Relaxed surfaces of CsBe6Si9P15 (Cm)

Miller indices refer to the conventional cell with roughly a = 86.2 Å, b = 3.6 Å, c = 7.3 Å, beta = 92.4°. A slab's termination, or an adsorbate's site, needn't be the most stable one. Unless it was free, the lattice is the bulk crystal's, which may come from another functional.

A (31-1) slab (48 Be, 8 Cs, 120 P and 72 Si atoms), relaxed in r2SCAN+rVV10 with the first 114 atoms held:
248
Lattice="8.1212 0 0 -4.0114 43.2391 0 0 0 30.7344" pbc="T T F"
Si 0.058 27.511 12.428
P 4.05 26.139 12.523
Be -2.355 35.193 12.526
P 1.706 34.007 12.637
Si 3.339 42.874 12.616
Be 4.923 7.317 12.705
P -0.721 41.511 12.743
P 0.863 6.129 12.817
Si 2.496 14.985 12.797
P 6.557 13.636 12.923
Be -2.355 30.13 12.999
P 1.706 28.922 13.112
Si 3.339 37.804 13.09
Be 4.923 2.247 13.18
P -0.722 36.441 13.217
P 0.863 1.058 13.291
Si 2.496 9.929 13.27
P -0.02 17.841 13.295
P 6.556 8.562 13.398
Si 4.117 16.472 13.46
Si 5.766 25.014 13.478
Cs 1.704 23.525 13.617
Si 3.337 32.733 13.564
Si 2.496 4.856 13.745
P -0.719 31.37 13.693
Be 0.912 40.415 13.655
Be 0.066 12.538 13.834
P -3.149 39.226 13.766
P 6.556 3.493 13.872
P 4.131 11.35 13.947
Cs 5.764 20.602 13.89
Si 1.702 19.11 14.029
Si 3.353 27.663 14.046
Be 0.912 35.346 14.129
P -0.638 26.296 14.208
P -3.149 34.153 14.24
Si -1.515 43.024 14.219
Be 0.069 7.468 14.309
P 2.545 41.661 14.347
P 4.129 6.279 14.42
Si 5.762 15.157 14.398
P 1.702 13.77 14.528
Be 0.912 30.267 14.604
P 4.972 29.1 14.713
Si -1.516 37.954 14.693
Be 0.068 2.397 14.784
P 2.545 36.591 14.821
P 4.129 1.208 14.895
Si 5.762 10.075 14.874
P 1.702 8.715 15.001
P 3.423 17.998 14.985
Si -0.713 16.624 15.076
P 4.972 23.846 15.204
Si -1.514 32.883 15.169
Si 5.762 5.007 15.348
P 2.543 31.519 15.294
Be 4.178 40.565 15.258
Be 3.337 12.688 15.439
P 0.118 39.376 15.369
P 1.702 3.643 15.476
P -0.727 11.5 15.548
P 0.908 20.58 15.509
Si -1.53 27.811 15.636
P 2.462 26.439 15.73
Be 4.178 35.493 15.733
P 0.118 34.307 15.844
Si 1.751 43.174 15.823
Be 3.335 7.618 15.912
P 7.396 6.429 16.024
Si 0.907 15.285 16.004
P -2.31 41.812 15.95
P 4.969 13.936 16.13
Be 4.178 30.43 16.206
P 0.117 29.222 16.319
Si 1.751 38.104 16.297
Be 3.335 2.547 16.387
P -2.31 36.741 16.424
P 7.396 1.358 16.498
Si 0.908 10.229 16.477
P -1.608 18.141 16.502
P 4.968 8.862 16.605
Si 2.528 16.772 16.667
Si 4.178 25.314 16.685
Cs 0.116 23.825 16.824
Si 1.749 33.033 16.771
P -2.307 31.67 16.9
Be -0.676 40.715 16.862
Si 0.908 5.156 16.952
Be 6.599 12.838 17.041
P 3.384 39.527 16.973
P 4.968 3.793 17.079
Cs 4.176 20.902 17.097
P 2.543 11.65 17.154
Si 0.114 19.41 17.236
Si 1.765 27.963 17.253
Be -0.676 35.646 17.336
Si 0.908 0.085 17.426
P -2.226 26.596 17.415
P 3.384 34.454 17.447
Be 6.602 7.768 17.516
P 2.541 6.579 17.627
Si 4.174 15.457 17.606
P 0.957 41.961 17.554
P 0.114 14.071 17.735
Be -0.676 30.567 17.811
P 3.384 29.4 17.92
Si -3.104 38.254 17.901
Be 6.602 2.697 17.991
P 0.957 36.891 18.028
P 2.541 1.508 18.102
Si 4.174 10.375 18.081
P 0.114 9.016 18.208
P 1.835 18.298 18.192
Si 5.82 16.924 18.283
P -2.281 31.099 8.649
P 5.065 3.243 8.833
P 4.125 19.597 9.017
P 5.45 26.074 9.032
Be 4.526 29.63 8.955
Si 2.06 26.664 9.12
Be 3.664 1.895 9.193
P 3.508 33.821 9.281
Si 1.493 33.072 9.403
P 2.697 5.942 9.468
Cs -0.43 19.441 9.521
Si 0.687 5.18 9.59
Cs 3.218 22.963 9.562
Be -0.08 34.639 9.727
Si 0.455 0.011 9.751
Si 3.499 15.275 9.785
P 0.983 36.365 9.842
Be 7.231 6.751 9.914
P 2.652 0.341 10.004
P 0.147 8.493 10.009
P 3.197 28.497 10.002
Be -0.948 30.218 10.017
Be 6.431 2.231 10.131
P 1.965 16.964 10.057
Si -1.14 24.955 10.18
Si -3.506 38.152 10.208
Si 4.957 32.393 10.256
Si 4.164 4.52 10.437
Si 3.758 10.278 10.376
P -1.465 38.944 10.411
P -0.523 22.857 10.452
P 0.946 31.134 10.484
P 5.8 11.069 10.599
P 0.152 3.233 10.657
Si 5.541 15.757 10.711
Si 3.368 18.68 10.791
Si 4.958 27.301 10.793
Be 2.472 35.145 10.849
P 0.739 26.088 10.853
Be 2.082 40.705 10.865
Be 1.629 7.267 11.03
P -1.558 33.84 11.027
Si 0.392 42.387 11.004
Be 1.138 12.797 11.05
Si -0.565 14.546 11.088
P 4.117 41.42 11.069
P 5.751 5.965 11.218
P 3.15 13.521 11.219
Be 2.508 29.986 11.428
Si 0.042 37.601 11.4
P -1.553 28.784 11.489
Be 1.731 2.035 11.568
Si -0.819 9.704 11.573
P 4.181 36.329 11.592
P 5.738 0.902 11.685
P -2.164 23.612 11.7
P 3.336 8.457 11.767
P 5.184 17.669 11.832
Si 0.813 16.257 11.895
Si 0.063 32.589 12.004
Be -2.349 40.231 11.976
Be 4.903 12.355 12.144
P 4.155 31.239 12.067
P 1.664 39.061 12.147
P 3.333 3.353 12.232
Si 7.366 4.694 12.185
P 2.447 20.159 12.217
P 0.784 11.165 12.338
Si 4.852 33.011 18.436
Be 2.53 40.848 18.449
P 3.543 24.178 18.52
Si 4.115 5.093 18.628
Be 1.728 12.976 18.633
P 0.961 31.864 18.586
P -1.541 39.665 18.676
P 0.24 3.961 18.84
P 5.776 11.764 18.841
P -0.636 20.778 18.847
P 0.808 26.587 18.788
Si 5.016 28.182 18.853
Si 4.122 0.239 19.005
P -1.729 34.561 19.018
Be 2.524 35.818 19.005
P 4.118 42.141 19.063
P 5.602 6.667 19.216
Be 1.693 7.946 19.173
Si -0.588 15.617 19.224
P 3.381 14.216 19.252
Be 2.709 30.738 19.481
Si 0.046 38.253 19.526
Si 0.198 33.73 19.602
P 5.618 1.831 19.699
Si -0.755 10.386 19.712
P -1.465 29.583 19.68
Si 7.543 5.834 19.79
Si 2.578 25.674 19.847
P 4.164 37.179 19.755
Be 2.118 2.583 19.884
P 3.352 9.268 19.92
Si 0.43 28.443 19.92
Si 1.154 17.038 20.023
P 5.194 18.13 20.081
Be -2.438 41.097 20.095
Si -0.91 19.084 20.219
P 4.261 31.957 20.245
P 1.45 39.88 20.199
Be 4.99 13.213 20.263
Be -2.084 36.205 20.266
P 4.07 3.538 20.39
Be 5.227 8.324 20.434
P 0.692 11.975 20.376
Si 7.668 0.313 20.748
Cs 2.615 20.965 20.693
Cs -1.722 24.987 20.682
P 3.753 27.458 20.69
P 1.275 35.187 20.786
Si 3.417 39.099 20.765
P -0.97 42.559 20.783
Si 2.655 11.189 20.925
Si 2.988 15.686 20.906
P 0.452 7.324 20.97
P 6.51 14.633 20.972
P 2.207 29.063 21.059
P -0.299 36.774 21.212
P 6.999 8.902 21.393
Be 0.973 41.624 21.365
P 1.646 1.092 21.457
Be 0.297 13.736 21.512
P 0.456 18.358 21.701
Si 5.146 16.514 21.766
P -3.691 40.56 21.981
P 3.715 12.627 22.11
P 2.822 42.131 22.297
P 2.154 14.217 22.448

A (31-1) slab (48 Be, 8 Cs, 120 P and 72 Si atoms), relaxed in r2SCAN+rVV10 with the first 114 atoms held:
248
Lattice="8.1212 0 0 -4.0114 43.2391 0 0 0 30.7344" pbc="T T F"
Si 0.058 27.511 12.428
P 4.05 26.139 12.523
Be -2.355 35.193 12.526
P 1.706 34.007 12.637
Si 3.339 42.874 12.616
Be 4.923 7.317 12.705
P -0.721 41.511 12.743
P 0.863 6.129 12.817
Si 2.496 14.985 12.797
P 6.557 13.636 12.923
Be -2.355 30.13 12.999
P 1.706 28.922 13.112
Si 3.339 37.804 13.09
Be 4.923 2.247 13.18
P -0.722 36.441 13.217
P 0.863 1.058 13.291
Si 2.496 9.929 13.27
P -0.02 17.841 13.295
P 6.556 8.562 13.398
Si 4.117 16.472 13.46
Si 5.766 25.014 13.478
Cs 1.704 23.525 13.617
Si 3.337 32.733 13.564
Si 2.496 4.856 13.745
P -0.719 31.37 13.693
Be 0.912 40.415 13.655
Be 0.066 12.538 13.834
P -3.149 39.226 13.766
P 6.556 3.493 13.872
P 4.131 11.35 13.947
Cs 5.764 20.602 13.89
Si 1.702 19.11 14.029
Si 3.353 27.663 14.046
Be 0.912 35.346 14.129
P -0.638 26.296 14.208
P -3.149 34.153 14.24
Si -1.515 43.024 14.219
Be 0.069 7.468 14.309
P 2.545 41.661 14.347
P 4.129 6.279 14.42
Si 5.762 15.157 14.398
P 1.702 13.77 14.528
Be 0.912 30.267 14.604
P 4.972 29.1 14.713
Si -1.516 37.954 14.693
Be 0.068 2.397 14.784
P 2.545 36.591 14.821
P 4.129 1.208 14.895
Si 5.762 10.075 14.874
P 1.702 8.715 15.001
P 3.423 17.998 14.985
Si -0.713 16.624 15.076
P 4.972 23.846 15.204
Si -1.514 32.883 15.169
Si 5.762 5.007 15.348
P 2.543 31.519 15.294
Be 4.178 40.565 15.258
Be 3.337 12.688 15.439
P 0.118 39.376 15.369
P 1.702 3.643 15.476
P -0.727 11.5 15.548
P 0.908 20.58 15.509
Si -1.53 27.811 15.636
P 2.462 26.439 15.73
Be 4.178 35.493 15.733
P 0.118 34.307 15.844
Si 1.751 43.174 15.823
Be 3.335 7.618 15.912
P 7.396 6.429 16.024
Si 0.907 15.285 16.004
P -2.31 41.812 15.95
P 4.969 13.936 16.13
Be 4.178 30.43 16.206
P 0.117 29.222 16.319
Si 1.751 38.104 16.297
Be 3.335 2.547 16.387
P -2.31 36.741 16.424
P 7.396 1.358 16.498
Si 0.908 10.229 16.477
P -1.608 18.141 16.502
P 4.968 8.862 16.605
Si 2.528 16.772 16.667
Si 4.178 25.314 16.685
Cs 0.116 23.825 16.824
Si 1.749 33.033 16.771
P -2.307 31.67 16.9
Be -0.676 40.715 16.862
Si 0.908 5.156 16.952
Be 6.599 12.838 17.041
P 3.384 39.527 16.973
P 4.968 3.793 17.079
Cs 4.176 20.902 17.097
P 2.543 11.65 17.154
Si 0.114 19.41 17.236
Si 1.765 27.963 17.253
Be -0.676 35.646 17.336
Si 0.908 0.085 17.426
P -2.226 26.596 17.415
P 3.384 34.454 17.447
Be 6.602 7.768 17.516
P 2.541 6.579 17.627
Si 4.174 15.457 17.606
P 0.957 41.961 17.554
P 0.114 14.071 17.735
Be -0.676 30.567 17.811
P 3.384 29.4 17.92
Si -3.104 38.254 17.901
Be 6.602 2.697 17.991
P 0.957 36.891 18.028
P 2.541 1.508 18.102
Si 4.174 10.375 18.081
P 0.114 9.016 18.208
P 1.835 18.298 18.192
Si 5.82 16.924 18.283
P -2.28 31.098 8.649
P 5.066 3.245 8.832
P 4.131 19.592 9.036
P 5.459 26.071 9.033
Be 4.524 29.631 8.952
Si 2.05 26.671 9.114
Be 3.665 1.895 9.192
P 3.508 33.82 9.28
Si 1.493 33.07 9.404
P 2.697 5.943 9.467
Cs -0.437 19.421 9.547
Si 0.687 5.182 9.59
Si 3.486 15.218 9.646
Cs 3.217 22.974 9.573
Be -0.08 34.638 9.727
Si 0.457 0.013 9.751
P 0.984 36.365 9.84
Be 7.229 6.751 9.914
P 2.654 0.341 10.002
P 0.147 8.492 10.014
P 3.2 28.495 10
Be -0.949 30.216 10.018
Be 6.43 2.233 10.131
P 1.986 16.957 10.059
Si -1.133 24.95 10.182
Si -3.496 38.145 10.217
Si 4.957 32.392 10.255
Si 4.163 4.521 10.436
Si 3.762 10.266 10.368
P -1.462 38.947 10.411
P -0.513 22.855 10.457
P 0.947 31.132 10.485
P 5.798 11.07 10.597
P 0.152 3.234 10.656
Si 5.488 15.709 10.703
Si 3.359 18.662 10.807
Si 4.96 27.297 10.792
Be 2.471 35.143 10.848
P 0.741 26.091 10.853
Be 2.081 40.708 10.866
Be 1.63 7.266 11.031
P -1.558 33.841 11.027
Si 0.393 42.389 11.005
Be 1.147 12.814 11.057
Si -0.571 14.552 11.083
P 4.118 41.422 11.069
P 5.751 5.964 11.218
P 3.161 13.54 11.223
Be 2.51 29.983 11.427
Si 0.044 37.599 11.4
P -1.554 28.783 11.489
Be 1.73 2.035 11.568
Si -0.819 9.709 11.574
P 4.179 36.326 11.594
P 5.739 0.902 11.684
P -2.155 23.609 11.705
P 3.335 8.454 11.769
P 5.19 17.637 11.827
Si 0.818 16.26 11.885
Si 0.063 32.589 12.004
Be -2.35 40.232 11.977
Be 4.895 12.359 12.141
P 4.155 31.24 12.067
P 1.665 39.061 12.146
P 3.333 3.353 12.232
Si 7.366 4.694 12.185
P 2.455 20.162 12.223
P 0.789 11.169 12.334
Si 4.852 33.01 18.438
Be 2.53 40.848 18.449
P 3.549 24.18 18.523
Si 4.114 5.093 18.628
Be 1.728 12.976 18.633
P 0.961 31.864 18.587
P -1.541 39.665 18.676
P 0.24 3.961 18.84
P 5.777 11.763 18.841
P -0.637 20.779 18.846
P 0.811 26.588 18.79
Si 5.016 28.183 18.855
Si 4.122 0.239 19.005
P -1.729 34.561 19.016
Be 2.524 35.817 19.005
P 4.119 42.141 19.063
P 5.602 6.667 19.216
Be 1.692 7.946 19.173
Si -0.587 15.617 19.223
P 3.381 14.215 19.253
Be 2.711 30.739 19.481
Si 0.046 38.253 19.526
Si 0.198 33.73 19.601
P 5.618 1.832 19.699
Si -0.756 10.385 19.712
P -1.463 29.582 19.684
Si 7.543 5.834 19.79
Si 2.582 25.678 19.846
P 4.164 37.179 19.754
Be 2.118 2.583 19.884
P 3.352 9.267 19.92
Si 0.433 28.446 19.919
Si 1.155 17.038 20.022
P 5.194 18.132 20.08
Be -2.438 41.097 20.095
Si -0.909 19.087 20.217
P 4.26 31.962 20.248
P 1.45 39.88 20.199
Be 4.99 13.211 20.264
Be -2.084 36.204 20.265
P 4.069 3.538 20.39
Be 5.227 8.323 20.434
P 0.692 11.973 20.376
Si 7.669 0.313 20.749
Cs 2.614 20.975 20.686
Cs -1.722 25.001 20.689
P 3.755 27.461 20.695
P 1.275 35.188 20.787
Si 3.417 39.098 20.765
P -0.969 42.558 20.783
Si 2.654 11.188 20.925
Si 2.983 15.682 20.907
P 0.452 7.323 20.971
P 6.513 14.632 20.971
P 2.209 29.064 21.063
P -0.3 36.774 21.212
P 6.999 8.901 21.394
Be 0.974 41.624 21.364
P 1.646 1.091 21.457
Be 0.299 13.734 21.514
P 0.457 18.36 21.7
Si 5.147 16.507 21.755
P -3.69 40.559 21.98
P 3.716 12.625 22.111
P 2.823 42.131 22.297
P 2.154 14.214 22.451
